Relaxed crystal structures

CrC7O5NHF2 (P-1), relaxed in r2SCAN+rVV10:
{"group": "P-1", "cell": {"a": 6.374, "b": 8.302, "c": 9.08, "alpha": 93.22, "beta": 109.8, "gamma": 98.88}, "sites": [["Cr", "2i", 0.113, 0.1776, 0.2852], ["C", "2i", 0.0358, 0.0485, 0.7597], ["C", "2i", 0.0883, 0.7759, 0.9076], ["C", "2i", 0.0875, 0.7677, 0.6144], ["C", "2i", 0.2624, 0.3978, 0.317], ["C", "2i", 0.2742, 0.3371, 0.8349], ["C", "2i", 0.312, 0.1382, 0.4823], ["C", "2i", 0.3146, 0.1269, 0.1853], ["O", "2i", 0.2065, 0.743, 0.0236], ["O", "2i", 0.2078, 0.7338, 0.5536], ["O", "2i", 0.3537, 0.5306, 0.329], ["O", "2i", 0.4292, 0.1159, 0.6035], ["O", "2i", 0.4372, 0.1009, 0.1233], ["N", "2i", 0.118, 0.189, 0.7887], ["H", "2i", 0.4437, 0.3206, 0.8427], ["F", "2i", 0.2023, 0.445, 0.7308], ["F", "2i", 0.2805, 0.4033, 0.9771]]}

LiCr4Tc(CO)20(C2HNF2)3(CN)F2 (P1), relaxed in r2SCAN+rVV10:
{"group": "P1", "cell": {"a": 12.685, "b": 8.474, "c": 9.04, "alpha": 92.43, "beta": 110.06, "gamma": 98.92}, "sites": [["Tc", "1a", 0.2174, 0.3329, 0.8533], ["Li", "1a", 0.016, 0.4017, 0.8216], ["Cr", "1a", 0.0577, 0.178, 0.2875], ["Cr", "1a", 0.5538, 0.1715, 0.2799], ["Cr", "1a", 0.4445, 0.824, 0.7175], ["Cr", "1a", 0.9357, 0.8041, 0.709], ["C", "1a", 0.0057, 0.0333, 0.7479], ["C", "1a", 0.5172, 0.0469, 0.7572], ["C", "1a", 0.4769, 0.9498, 0.2386], ["C", "1a", 0.9843, 0.9553, 0.2409], ["C", "1a", 0.0437, 0.7816, 0.9074], ["C", "1a", 0.5473, 0.7825, 0.9131], ["C", "1a", 0.4541, 0.2206, 0.0905], ["C", "1a", 0.9609, 0.2296, 0.0932], ["C", "1a", 0.0417, 0.7727, 0.6096], ["C", "1a", 0.5437, 0.7705, 0.6146], ["C", "1a", 0.4551, 0.2275, 0.3827], ["C", "1a", 0.9534, 0.2265, 0.3838], ["C", "1a", 0.1312, 0.3958, 0.3295], ["C", "1a", 0.6309, 0.3865, 0.3155], ["C", "1a", 0.3787, 0.607, 0.6955], ["C", "1a", 0.8779, 0.5888, 0.6898], ["C", "1a", 0.6365, 0.3294, 0.8281], ["C", "1a", 0.3611, 0.6634, 0.1691], ["C", "1a", 0.8686, 0.67, 0.1728], ["C", "1a", 0.1598, 0.1418, 0.4845], ["C", "1a", 0.6561, 0.1312, 0.4797], ["C", "1a", 0.341, 0.859, 0.5181], ["C", "1a", 0.8341, 0.8419, 0.5112], ["C", "1a", 0.1593, 0.1382, 0.1854], ["C", "1a", 0.655, 0.1235, 0.1787], ["C", "1a", 0.3425, 0.8737, 0.816], ["C", "1a", 0.837, 0.8562, 0.8103], ["O", "1a", 0.1082, 0.7692, 0.0294], ["O", "1a", 0.6062, 0.7503, 0.031], ["O", "1a", 0.3933, 0.257, 0.9736], ["O", "1a", 0.905, 0.2666, 0.975], ["O", "1a", 0.1061, 0.764, 0.5484], ["O", "1a", 0.6012, 0.7346, 0.5505], ["O", "1a", 0.3964, 0.2639, 0.4446], ["O", "1a", 0.889, 0.258, 0.4378], ["O", "1a", 0.1769, 0.5266, 0.3544], ["O", "1a", 0.6773, 0.5165, 0.3314], ["O", "1a", 0.3435, 0.4728, 0.6934], ["O", "1a", 0.8498, 0.4517, 0.6919], ["O", "1a", 0.2236, 0.1282, 0.6075], ["O", "1a", 0.7158, 0.111, 0.6017], ["O", "1a", 0.281, 0.8804, 0.3965], ["O", "1a", 0.7753, 0.8685, 0.3902], ["O", "1a", 0.2213, 0.119, 0.1219], ["O", "1a", 0.7162, 0.102, 0.1151], ["O", "1a", 0.2817, 0.9023, 0.8778], ["O", "1a", 0.7789, 0.89, 0.8754], ["N", "1a", 0.0473, 0.1696, 0.776], ["N", "1a", 0.5574, 0.1847, 0.7833], ["N", "1a", 0.4322, 0.8143, 0.2134], ["N", "1a", 0.943, 0.8182, 0.2108], ["H", "1a", 0.7234, 0.3101, 0.8507], ["H", "1a", 0.2712, 0.6679, 0.1433], ["H", "1a", 0.7822, 0.6832, 0.1616], ["F", "1a", 0.1119, 0.4779, 0.7108], ["F", "1a", 0.6078, 0.4283, 0.7127], ["F", "1a", 0.397, 0.5658, 0.2831], ["F", "1a", 0.9076, 0.5713, 0.285], ["F", "1a", 0.1447, 0.431, 0.0106], ["F", "1a", 0.6303, 0.4038, 0.9603], ["F", "1a", 0.3737, 0.5966, 0.0362], ["F", "1a", 0.8672, 0.5986, 0.0342]]}

LiCr4Rh(CO)20(C2HNF2)3(CN)F2 (P1), relaxed in r2SCAN+rVV10:
{"group": "P1", "cell": {"a": 12.576, "b": 8.469, "c": 9.095, "alpha": 93.27, "beta": 110.3, "gamma": 99.02}, "sites": [["Rh", "1a", 0.2182, 0.3557, 0.8471], ["Li", "1a", 0.0171, 0.3959, 0.8413], ["Cr", "1a", 0.0599, 0.1771, 0.2892], ["Cr", "1a", 0.5531, 0.1755, 0.2811], ["Cr", "1a", 0.4424, 0.8193, 0.7161], ["Cr", "1a", 0.9357, 0.8133, 0.707], ["C", "1a", 0.0196, 0.0378, 0.7458], ["C", "1a", 0.517, 0.0437, 0.7575], ["C", "1a", 0.4773, 0.9521, 0.2383], ["C", "1a", 0.9823, 0.9546, 0.2406], ["C", "1a", 0.0416, 0.7804, 0.9027], ["C", "1a", 0.5481, 0.7805, 0.9101], ["C", "1a", 0.4489, 0.2196, 0.0919], ["C", "1a", 0.9671, 0.2312, 0.096], ["C", "1a", 0.0393, 0.7713, 0.606], ["C", "1a", 0.5419, 0.7608, 0.6148], ["C", "1a", 0.4554, 0.2358, 0.3843], ["C", "1a", 0.9566, 0.2288, 0.3875], ["C", "1a", 0.1369, 0.3941, 0.3315], ["C", "1a", 0.632, 0.3904, 0.315], ["C", "1a", 0.3685, 0.6071, 0.6959], ["C", "1a", 0.8744, 0.5975, 0.6905], ["C", "1a", 0.6362, 0.3289, 0.835], ["C", "1a", 0.3636, 0.6625, 0.1639], ["C", "1a", 0.8651, 0.6673, 0.1679], ["C", "1a", 0.1664, 0.1418, 0.4845], ["C", "1a", 0.6561, 0.138, 0.48], ["C", "1a", 0.34, 0.8538, 0.5161], ["C", "1a", 0.832, 0.8496, 0.5106], ["C", "1a", 0.161, 0.1276, 0.1886], ["C", "1a", 0.6548, 0.1274, 0.1801], ["C", "1a", 0.3406, 0.8728, 0.8148], ["C", "1a", 0.8385, 0.8745, 0.8081], ["O", "1a", 0.1025, 0.755, 0.0222], ["O", "1a", 0.6098, 0.7508, 0.0265], ["O", "1a", 0.3857, 0.2513, 0.9759], ["O", "1a", 0.917, 0.2726, 0.9769], ["O", "1a", 0.1027, 0.7578, 0.5436], ["O", "1a", 0.6003, 0.7228, 0.5526], ["O", "1a", 0.3981, 0.2768, 0.447], ["O", "1a", 0.8931, 0.2614, 0.4433], ["O", "1a", 0.1838, 0.5251, 0.3552], ["O", "1a", 0.6807, 0.5197, 0.33], ["O", "1a", 0.3242, 0.4765, 0.6958], ["O", "1a", 0.846, 0.4616, 0.6969], ["O", "1a", 0.2349, 0.1286, 0.6031], ["O", "1a", 0.7158, 0.1189, 0.6022], ["O", "1a", 0.2815, 0.8747, 0.3938], ["O", "1a", 0.7713, 0.8736, 0.3901], ["O", "1a", 0.2224, 0.0996, 0.1271], ["O", "1a", 0.7168, 0.1063, 0.1171], ["O", "1a", 0.2793, 0.9, 0.8767], ["O", "1a", 0.7801, 0.9117, 0.8718], ["N", "1a", 0.0748, 0.1679, 0.771], ["N", "1a", 0.5573, 0.182, 0.785], ["N", "1a", 0.4351, 0.8145, 0.2111], ["N", "1a", 0.9392, 0.8173, 0.208], ["H", "1a", 0.7247, 0.3123, 0.8587], ["H", "1a", 0.2728, 0.665, 0.1397], ["H", "1a", 0.7808, 0.6756, 0.1727], ["F", "1a", 0.0963, 0.4952, 0.7281], ["F", "1a", 0.6071, 0.4291, 0.7231], ["F", "1a", 0.4015, 0.5638, 0.2737], ["F", "1a", 0.913, 0.5627, 0.2662], ["F", "1a", 0.1571, 0.4242, 0.0221], ["F", "1a", 0.6279, 0.3997, 0.9673], ["F", "1a", 0.375, 0.5982, 0.0284], ["F", "1a", 0.852, 0.6062, 0.0195]]}

NaCr4Rh(CO)20(C2HNF2)3(CN)F2 (P1), relaxed in r2SCAN+rVV10:
{"group": "P1", "cell": {"a": 13, "b": 8.067, "c": 9.072, "alpha": 92.05, "beta": 109.77, "gamma": 96.99}, "sites": [["Na", "1a", 0.2241, 0.3386, 0.8441], ["Rh", "1a", 0.001, 0.4573, 0.7597], ["Cr", "1a", 0.054, 0.2036, 0.2796], ["Cr", "1a", 0.5571, 0.1604, 0.2819], ["Cr", "1a", 0.4448, 0.8209, 0.7138], ["Cr", "1a", 0.9502, 0.7872, 0.7272], ["C", "1a", -0.0082, 0.0384, 0.7489], ["C", "1a", 0.5198, 0.0466, 0.7635], ["C", "1a", 0.4809, 0.9343, 0.2398], ["C", "1a", 0.9908, 0.9733, 0.2432], ["C", "1a", 0.0613, 0.7852, 0.928], ["C", "1a", 0.543, 0.7637, 0.9047], ["C", "1a", 0.4592, 0.2113, 0.0901], ["C", "1a", 0.9501, 0.2404, 0.0854], ["C", "1a", 0.0594, 0.772, 0.6302], ["C", "1a", 0.5414, 0.7639, 0.6096], ["C", "1a", 0.4616, 0.2227, 0.3859], ["C", "1a", 0.9519, 0.2505, 0.3765], ["C", "1a", 0.1172, 0.4323, 0.3121], ["C", "1a", 0.6259, 0.3843, 0.3032], ["C", "1a", 0.3777, 0.5972, 0.6869], ["C", "1a", 0.8622, 0.554, 0.6898], ["C", "1a", 0.6384, 0.3342, 0.8384], ["C", "1a", 0.3575, 0.6502, 0.1604], ["C", "1a", 0.8764, 0.6837, 0.183], ["C", "1a", 0.151, 0.1641, 0.4795], ["C", "1a", 0.6561, 0.12, 0.4811], ["C", "1a", 0.3463, 0.8728, 0.5182], ["C", "1a", 0.8466, 0.8249, 0.5296], ["C", "1a", 0.1568, 0.1721, 0.1783], ["C", "1a", 0.6584, 0.0995, 0.1882], ["C", "1a", 0.3466, 0.8728, 0.8154], ["C", "1a", 0.8436, 0.8332, 0.8185], ["O", "1a", 0.1263, 0.8009, 0.0511], ["O", "1a", 0.6007, 0.7245, 0.0202], ["O", "1a", 0.3997, 0.2471, 0.9735], ["O", "1a", 0.8847, 0.2596, 0.9679], ["O", "1a", 0.1212, 0.779, 0.5661], ["O", "1a", 0.5992, 0.7282, 0.5465], ["O", "1a", 0.4058, 0.2601, 0.4516], ["O", "1a", 0.888, 0.2775, 0.4323], ["O", "1a", 0.1579, 0.5685, 0.3285], ["O", "1a", 0.6652, 0.5197, 0.3066], ["O", "1a", 0.3412, 0.46, 0.6842], ["O", "1a", 0.7736, 0.4756, 0.6475], ["O", "1a", 0.2064, 0.14, 0.603], ["O", "1a", 0.715, 0.0994, 0.6031], ["O", "1a", 0.2889, 0.9029, 0.3988], ["O", "1a", 0.7877, 0.8556, 0.4117], ["O", "1a", 0.219, 0.1622, 0.1151], ["O", "1a", 0.7214, 0.0669, 0.133], ["O", "1a", 0.2874, 0.8997, 0.8797], ["O", "1a", 0.7792, 0.8624, 0.8718], ["N", "1a", 0.0095, 0.1844, 0.7594], ["N", "1a", 0.5647, 0.185, 0.802], ["N", "1a", 0.4339, 0.7965, 0.2086], ["N", "1a", 0.9516, 0.8308, 0.2204], ["H", "1a", 0.7143, 0.3193, 0.817], ["H", "1a", 0.2723, 0.6716, 0.1349], ["H", "1a", 0.791, 0.7074, 0.151], ["F", "1a", 0.1152, 0.4579, 0.6461], ["F", "1a", 0.5888, 0.4537, 0.7513], ["F", "1a", 0.3841, 0.5405, 0.272], ["F", "1a", 0.9005, 0.5886, 0.3072], ["F", "1a", 0.1327, 0.4721, -0.0286], ["F", "1a", 0.6623, 0.3875, 0.9915], ["F", "1a", 0.3671, 0.5768, 0.028], ["F", "1a", 0.8884, 0.5933, 0.0618]]}

NaCr4Ru(CO)20(C2HNF2)3(CN)F2 (P1), relaxed in r2SCAN+rVV10:
{"group": "P1", "cell": {"a": 13.036, "b": 6.753, "c": 10.855, "alpha": 90.53, "beta": 104.8, "gamma": 94.38}, "sites": [["Na", "1a", 0.2229, 0.2395, 0.9703], ["Ru", "1a", 0.067, 0.5253, 0.7937], ["Cr", "1a", 0.0429, 0.1972, 0.2875], ["Cr", "1a", 0.5598, 0.193, 0.3081], ["Cr", "1a", 0.4369, 0.7972, 0.7204], ["Cr", "1a", 0.9656, 0.7911, 0.7357], ["C", "1a", 1.016, 0.0707, 0.7299], ["C", "1a", 0.5165, 0.0466, 0.7546], ["C", "1a", 0.4825, 0.9414, 0.2789], ["C", "1a", 0.9713, 0.9375, 0.2562], ["C", "1a", 0.0605, 0.8234, 0.8987], ["C", "1a", 0.505, 0.7381, 0.891], ["C", "1a", 0.4809, 0.2321, 0.1403], ["C", "1a", 0.954, 0.2136, 0.1201], ["C", "1a", 0.0894, 0.6145, 0.6388], ["C", "1a", 0.5443, 0.6995, 0.652], ["C", "1a", 0.4554, 0.2977, 0.3784], ["C", "1a", 0.9419, 0.2914, 0.3687], ["C", "1a", 0.1019, 0.461, 0.2869], ["C", "1a", 0.6269, 0.4555, 0.3189], ["C", "1a", 0.3694, 0.5341, 0.6973], ["C", "1a", 0.9043, 0.5044, 0.7423], ["C", "1a", 0.6631, 0.278, 0.87], ["C", "1a", 0.3325, 0.7205, 0.1645], ["C", "1a", 0.8469, 0.6799, 0.121], ["C", "1a", 0.1221, 0.1326, 0.452], ["C", "1a", 0.6348, 0.1296, 0.4758], ["C", "1a", 0.3652, 0.8593, 0.5524], ["C", "1a", 0.8826, 0.8413, 0.57], ["C", "1a", 0.1598, 0.1403, 0.2276], ["C", "1a", 0.6695, 0.0928, 0.2466], ["C", "1a", 0.3295, 0.9057, 0.7815], ["C", "1a", 0.8518, 0.8482, 0.7968], ["O", "1a", 0.1104, 0.8864, -0.0026], ["O", "1a", 0.5448, 0.7097, -0.0045], ["O", "1a", 0.4288, 0.2424, 1.038], ["O", "1a", 0.8968, 0.1978, 1.0208], ["O", "1a", 0.1176, 0.6436, 0.5479], ["O", "1a", 0.6052, 0.6394, 0.6048], ["O", "1a", 0.3949, 0.3649, 0.4231], ["O", "1a", 0.887, 0.3531, 0.4241], ["O", "1a", 0.1395, 0.6181, 0.2807], ["O", "1a", 0.6641, 0.6148, 0.3231], ["O", "1a", 0.3348, 0.3729, 0.6812], ["O", "1a", 0.8317, 0.3882, 0.7277], ["O", "1a", 0.1677, 0.0844, 0.5499], ["O", "1a", 0.678, 0.0854, 0.5758], ["O", "1a", 0.3227, 0.8952, 0.4501], ["O", "1a", 0.8367, 0.8845, 0.4709], ["O", "1a", 0.2363, 0.1256, 0.1944], ["O", "1a", 0.7358, 0.0313, 0.21], ["O", "1a", 0.2677, 0.9809, 0.8203], ["O", "1a", 0.7792, 0.873, 0.8355], ["N", "1a", 0.0524, 0.2351, 0.737], ["N", "1a", 0.5674, 0.202, 0.783], ["N", "1a", 0.431, 0.7866, 0.2495], ["N", "1a", 0.9201, 0.7845, 0.2239], ["H", "1a", 0.7325, 0.2193, 0.8495], ["H", "1a", 0.2651, 0.7654, 0.1966], ["H", "1a", 0.7831, 0.7699, 0.0735], ["F", "1a", 0.2237, 0.5006, 0.8558], ["F", "1a", 0.6724, 0.4783, 0.8671], ["F", "1a", 0.3249, 0.519, 0.1525], ["F", "1a", 0.8049, 0.5133, 0.1631], ["F", "1a", 0.0758, 0.4105, 0.9639], ["F", "1a", 0.6583, 0.2301, 0.9899], ["F", "1a", 0.3294, 0.7931, 0.048], ["F", "1a", 0.9005, 0.6229, 0.0364]]}

NaCr4Ru(CO)20(C2HNF2)3(CN)F2 (P1), relaxed in r2SCAN+rVV10:
{"group": "P1", "cell": {"a": 13.023, "b": 7.212, "c": 10.384, "alpha": 91.28, "beta": 104.41, "gamma": 94.92}, "sites": [["Na", "1a", 0.2399, 0.2999, 0.9454], ["Ru", "1a", 0.0577, 0.5271, 0.7978], ["Cr", "1a", 0.0499, 0.1829, 0.2807], ["Cr", "1a", 0.5603, 0.1768, 0.3058], ["Cr", "1a", 0.442, 0.8093, 0.7249], ["Cr", "1a", 0.9583, 0.8365, 0.7343], ["C", "1a", 1.0393, 0.089, 0.7299], ["C", "1a", 0.5177, 0.0499, 0.7627], ["C", "1a", 0.4878, 0.9344, 0.2816], ["C", "1a", 0.9809, 0.9349, 0.2492], ["C", "1a", 0.0454, 0.7695, 0.9116], ["C", "1a", 0.5159, 0.7591, 0.8997], ["C", "1a", 0.4784, 0.2104, 0.1337], ["C", "1a", 0.9556, 0.2156, 0.1135], ["C", "1a", 0.06, 0.6281, 0.6333], ["C", "1a", 0.5477, 0.7316, 0.6447], ["C", "1a", 0.4539, 0.2661, 0.3806], ["C", "1a", 0.9514, 0.2457, 0.3781], ["C", "1a", 0.1053, 0.4341, 0.2866], ["C", "1a", 0.6192, 0.4273, 0.3073], ["C", "1a", 0.3815, 0.5583, 0.714], ["C", "1a", 0.9113, 0.4635, 0.7518], ["C", "1a", 0.6552, 0.3082, 0.871], ["C", "1a", 0.3413, 0.7112, 0.1678], ["C", "1a", 0.8469, 0.6636, 0.1503], ["C", "1a", 0.1418, 0.1364, 0.4466], ["C", "1a", 0.6408, 0.1316, 0.4803], ["C", "1a", 0.3633, 0.8497, 0.5502], ["C", "1a", 0.8611, 0.8331, 0.5541], ["C", "1a", 0.1586, 0.1365, 0.1983], ["C", "1a", 0.6692, 0.0909, 0.2348], ["C", "1a", 0.3326, 0.9085, 0.7883], ["C", "1a", 0.8423, 0.8676, 0.8188], ["O", "1a", 0.0871, 0.803, 0.0237], ["O", "1a", 0.5596, 0.7305, 0.0066], ["O", "1a", 0.4267, 0.2285, 1.0283], ["O", "1a", 0.8962, 0.2216, 1.0124], ["O", "1a", 0.0792, 0.6631, 0.5334], ["O", "1a", 0.6078, 0.6865, 0.589], ["O", "1a", 0.3908, 0.3238, 0.4255], ["O", "1a", 0.8949, 0.2818, 0.4418], ["O", "1a", 0.1411, 0.5844, 0.2856], ["O", "1a", 0.6492, 0.5795, 0.3011], ["O", "1a", 0.353, 0.4037, 0.712], ["O", "1a", 0.8233, 0.4049, 0.7197], ["O", "1a", 0.1972, 0.1115, 0.5474], ["O", "1a", 0.6869, 0.0982, 0.5845], ["O", "1a", 0.3158, 0.8678, 0.4433], ["O", "1a", 0.8107, 0.8438, 0.4484], ["O", "1a", 0.2292, 0.1234, 0.1512], ["O", "1a", 0.7343, 0.039, 0.1908], ["O", "1a", 0.2701, 0.9826, 0.8247], ["O", "1a", 0.7726, 0.8913, 0.8643], ["N", "1a", 0.0707, 0.2463, 0.7387], ["N", "1a", 0.5649, 0.1979, 0.7968], ["N", "1a", 0.4379, 0.7863, 0.2559], ["N", "1a", 0.9314, 0.7882, 0.2218], ["H", "1a", 0.729, 0.2533, 0.8638], ["H", "1a", 0.2722, 0.732, 0.2058], ["H", "1a", 0.7715, 0.7263, 0.1262], ["F", "1a", 0.2179, 0.5642, 0.8449], ["F", "1a", 0.6531, 0.4837, 0.8284], ["F", "1a", 0.3456, 0.5244, 0.1475], ["F", "1a", 0.8378, 0.512, 0.2225], ["F", "1a", 0.091, 0.4105, 0.9772], ["F", "1a", 0.6521, 0.3193, 1.001], ["F", "1a", 0.3317, 0.7895, 0.0496], ["F", "1a", 0.8692, 0.6032, 0.0364]]}

NaCr4Tc(CO)20(C2HNF2)3(CN)F2 (P1), relaxed in r2SCAN+rVV10:
{"group": "P1", "cell": {"a": 13.228, "b": 6.815, "c": 10.708, "alpha": 89.6, "beta": 104.36, "gamma": 95.83}, "sites": [["Na", "1a", 0.2263, 0.2438, 0.9658], ["Tc", "1a", 0.0678, 0.5409, 0.8107], ["Cr", "1a", 0.0413, 0.1935, 0.291], ["Cr", "1a", 0.5623, 0.1929, 0.3033], ["Cr", "1a", 0.4397, 0.8126, 0.7149], ["Cr", "1a", 0.9594, 0.8049, 0.7258], ["C", "1a", 0.0092, 0.0831, 0.7293], ["C", "1a", 0.5192, 0.0626, 0.7474], ["C", "1a", 0.488, 0.9388, 0.2858], ["C", "1a", 0.97, 0.9342, 0.2609], ["C", "1a", 0.0969, 0.7836, 0.9113], ["C", "1a", 0.5104, 0.7574, 0.8863], ["C", "1a", 0.4733, 0.2234, 0.1403], ["C", "1a", 0.9552, 0.2102, 0.1217], ["C", "1a", 0.0783, 0.6338, 0.6418], ["C", "1a", 0.543, 0.7252, 0.6382], ["C", "1a", 0.4653, 0.2903, 0.3853], ["C", "1a", 0.9399, 0.2783, 0.3718], ["C", "1a", 0.0975, 0.4582, 0.285], ["C", "1a", 0.623, 0.4563, 0.2936], ["C", "1a", 0.3755, 0.5476, 0.6993], ["C", "1a", 0.9128, 0.4931, 0.777], ["C", "1a", 0.6523, 0.3088, 0.8759], ["C", "1a", 0.3381, 0.716, 0.1771], ["C", "1a", 0.8477, 0.6789, 0.1231], ["C", "1a", 0.1212, 0.1392, 0.4583], ["C", "1a", 0.6491, 0.1524, 0.4707], ["C", "1a", 0.3612, 0.8682, 0.5477], ["C", "1a", 0.8736, 0.8263, 0.5635], ["C", "1a", 0.1577, 0.1398, 0.2319], ["C", "1a", 0.6659, 0.0984, 0.2314], ["C", "1a", 0.3355, 0.9135, 0.7806], ["C", "1a", 0.8427, 0.8627, 0.7759], ["O", "1a", 0.1233, 0.9082, -0.0113], ["O", "1a", 0.5509, 0.7321, -0.0081], ["O", "1a", 0.4153, 0.2343, 1.0414], ["O", "1a", 0.8991, 0.1976, 1.0214], ["O", "1a", 0.1025, 0.6552, 0.5458], ["O", "1a", 0.6013, 0.6733, 0.5859], ["O", "1a", 0.4084, 0.3513, 0.4361], ["O", "1a", 0.8833, 0.3326, 0.426], ["O", "1a", 0.1326, 0.6163, 0.2744], ["O", "1a", 0.6556, 0.615, 0.2816], ["O", "1a", 0.3435, 0.3851, 0.6894], ["O", "1a", 0.8346, 0.3956, 0.7668], ["O", "1a", 0.1689, 0.1005, 0.5579], ["O", "1a", 0.6998, 0.1268, 0.5711], ["O", "1a", 0.3125, 0.8982, 0.4464], ["O", "1a", 0.8202, 0.8441, 0.4623], ["O", "1a", 0.2339, 0.1251, 0.2006], ["O", "1a", 0.7294, 0.0433, 0.1892], ["O", "1a", 0.2746, 0.9839, 0.8207], ["O", "1a", 0.7704, 0.8958, 0.811], ["N", "1a", 0.0453, 0.2474, 0.744], ["N", "1a", 0.571, 0.2163, 0.7764], ["N", "1a", 0.4357, 0.7842, 0.261], ["N", "1a", 0.9183, 0.782, 0.228], ["H", "1a", 0.725, 0.2403, 0.8882], ["H", "1a", 0.2725, 0.7633, 0.2093], ["H", "1a", 0.7803, 0.7592, 0.0817], ["F", "1a", 0.2218, 0.5072, 0.8484], ["F", "1a", 0.6689, 0.5021, 0.851], ["F", "1a", 0.3283, 0.516, 0.1694], ["F", "1a", 0.8141, 0.4999, 0.161], ["F", "1a", 0.09, 0.4028, -0.0175], ["F", "1a", 0.6213, 0.2992, 0.9881], ["F", "1a", 0.3352, 0.7829, 0.0568], ["F", "1a", 0.8995, 0.647, 0.0312]]}

NaCr4Tc(CO)20(C2HNF2)3(CN)F2 (P1), relaxed in r2SCAN+rVV10:
{"group": "P1", "cell": {"a": 12.71, "b": 8.469, "c": 9.115, "alpha": 93.68, "beta": 109.74, "gamma": 98.53}, "sites": [["Tc", "1a", 0.2225, 0.337, 0.8559], ["Na", "1a", 0.0129, 0.4413, 0.8605], ["Cr", "1a", 0.0583, 0.1695, 0.2914], ["Cr", "1a", 0.5536, 0.1792, 0.2802], ["Cr", "1a", 0.4455, 0.8173, 0.7197], ["Cr", "1a", 0.9314, 0.8168, 0.701], ["C", "1a", 0.0083, 0.0447, 0.7437], ["C", "1a", 0.5128, 0.0421, 0.7576], ["C", "1a", 0.482, 0.9551, 0.241], ["C", "1a", 0.9797, 0.9495, 0.238], ["C", "1a", 0.0343, 0.7783, 0.8924], ["C", "1a", 0.5512, 0.7866, 0.9136], ["C", "1a", 0.4524, 0.2161, 0.0898], ["C", "1a", 0.9643, 0.2303, 0.1053], ["C", "1a", 0.0346, 0.7745, 0.5996], ["C", "1a", 0.5467, 0.7678, 0.6189], ["C", "1a", 0.4521, 0.2326, 0.3797], ["C", "1a", 0.9573, 0.2265, 0.3901], ["C", "1a", 0.1385, 0.3845, 0.3407], ["C", "1a", 0.6255, 0.3962, 0.3103], ["C", "1a", 0.3857, 0.5979, 0.7008], ["C", "1a", 0.86, 0.6056, 0.6726], ["C", "1a", 0.6286, 0.3267, 0.8284], ["C", "1a", 0.372, 0.6649, 0.1734], ["C", "1a", 0.8621, 0.665, 0.1612], ["C", "1a", 0.16, 0.1286, 0.4845], ["C", "1a", 0.6548, 0.1447, 0.4791], ["C", "1a", 0.3425, 0.8454, 0.5206], ["C", "1a", 0.8315, 0.8573, 0.506], ["C", "1a", 0.1572, 0.1189, 0.187], ["C", "1a", 0.6569, 0.1342, 0.1816], ["C", "1a", 0.3405, 0.8612, 0.8162], ["C", "1a", 0.837, 0.8795, 0.8058], ["O", "1a", 0.093, 0.7446, 0.0083], ["O", "1a", 0.614, 0.7623, 0.0301], ["O", "1a", 0.3906, 0.2429, 0.9713], ["O", "1a", 0.9099, 0.2762, 0.9931], ["O", "1a", 0.0968, 0.7581, 0.5366], ["O", "1a", 0.6064, 0.7349, 0.5567], ["O", "1a", 0.3911, 0.2659, 0.4394], ["O", "1a", 0.8951, 0.2656, 0.445], ["O", "1a", 0.1869, 0.5139, 0.3717], ["O", "1a", 0.6695, 0.5267, 0.3207], ["O", "1a", 0.3546, 0.4632, 0.7014], ["O", "1a", 0.8206, 0.4718, 0.6684], ["O", "1a", 0.2243, 0.1142, 0.6044], ["O", "1a", 0.713, 0.1246, 0.6002], ["O", "1a", 0.2839, 0.8644, 0.3992], ["O", "1a", 0.7729, 0.8817, 0.3862], ["O", "1a", 0.217, 0.0893, 0.1236], ["O", "1a", 0.7192, 0.1154, 0.119], ["O", "1a", 0.278, 0.886, 0.8765], ["O", "1a", 0.7812, 0.9183, 0.8727], ["N", "1a", 0.053, 0.1799, 0.7715], ["N", "1a", 0.5508, 0.181, 0.7828], ["N", "1a", 0.4402, 0.8183, 0.2164], ["N", "1a", 0.9358, 0.8133, 0.2018], ["H", "1a", 0.7156, 0.3083, 0.8515], ["H", "1a", 0.2813, 0.6669, 0.1381], ["H", "1a", 0.7788, 0.6745, 0.1662], ["F", "1a", 0.1402, 0.5152, 0.7467], ["F", "1a", 0.6, 0.4239, 0.7148], ["F", "1a", 0.4038, 0.5761, 0.293], ["F", "1a", 0.9082, 0.5588, 0.2574], ["F", "1a", 0.1762, 0.4186, 0.0469], ["F", "1a", 0.6214, 0.4028, 0.9597], ["F", "1a", 0.3933, 0.591, 0.0506], ["F", "1a", 0.8495, 0.6043, 0.0125]]}
